Relaxed structures from a DFT study of the gas-phase ligand exchange Si(CH3)3(N(CH3)2) + Zn(C2H5)2 → Si(CH2CH3)(CH3)3 + Zn(N(CH3)2)(C2H5)

They can include metastable forms and fragments. Learned potentials proposed many of the starting structures.

The reactants' complex (9 C, 25 H, 1 N, 1 Si and 1 Zn atoms, singlet), relaxed in ωB97X-D3(BJ):
37
pbc="F F F"
C -0.391 -2.276 -0.943
H 0.305 -1.978 -1.737
H -1.271 -2.764 -1.403
H 0.117 -3.027 -0.314
N -0.763 -1.115 -0.129
C -1.614 -1.525 0.995
H -1.065 -2.212 1.657
H -1.901 -0.651 1.595
H -2.533 -2.033 0.648
Si -1.405 0.291 -1.009
C -3.254 0.103 -1.229
H -3.641 0.925 -1.853
H -3.505 -0.843 -1.735
H -3.793 0.131 -0.27
C -1.045 1.812 0.01
H 0.033 2.031 0.065
H -1.532 2.685 -0.456
H -1.426 1.725 1.039
C -0.597 0.405 -2.683
H -0.893 -0.428 -3.339
H -0.922 1.34 -3.168
H 0.499 0.424 -2.613
Zn 1.18 -0.295 0.772
C 0.793 -0.137 2.715
H -0.158 0.408 2.867
H 0.615 -1.141 3.145
C 1.91 0.562 3.506
H 2.87 0.027 3.413
H 2.089 1.588 3.138
H 1.691 0.643 4.587
C 2.49 -0.097 -0.713
H 2.19 -0.643 -1.625
H 3.423 -0.592 -0.383
C 2.813 1.364 -1.069
H 3.602 1.458 -1.837
H 1.931 1.902 -1.459
H 3.157 1.931 -0.187
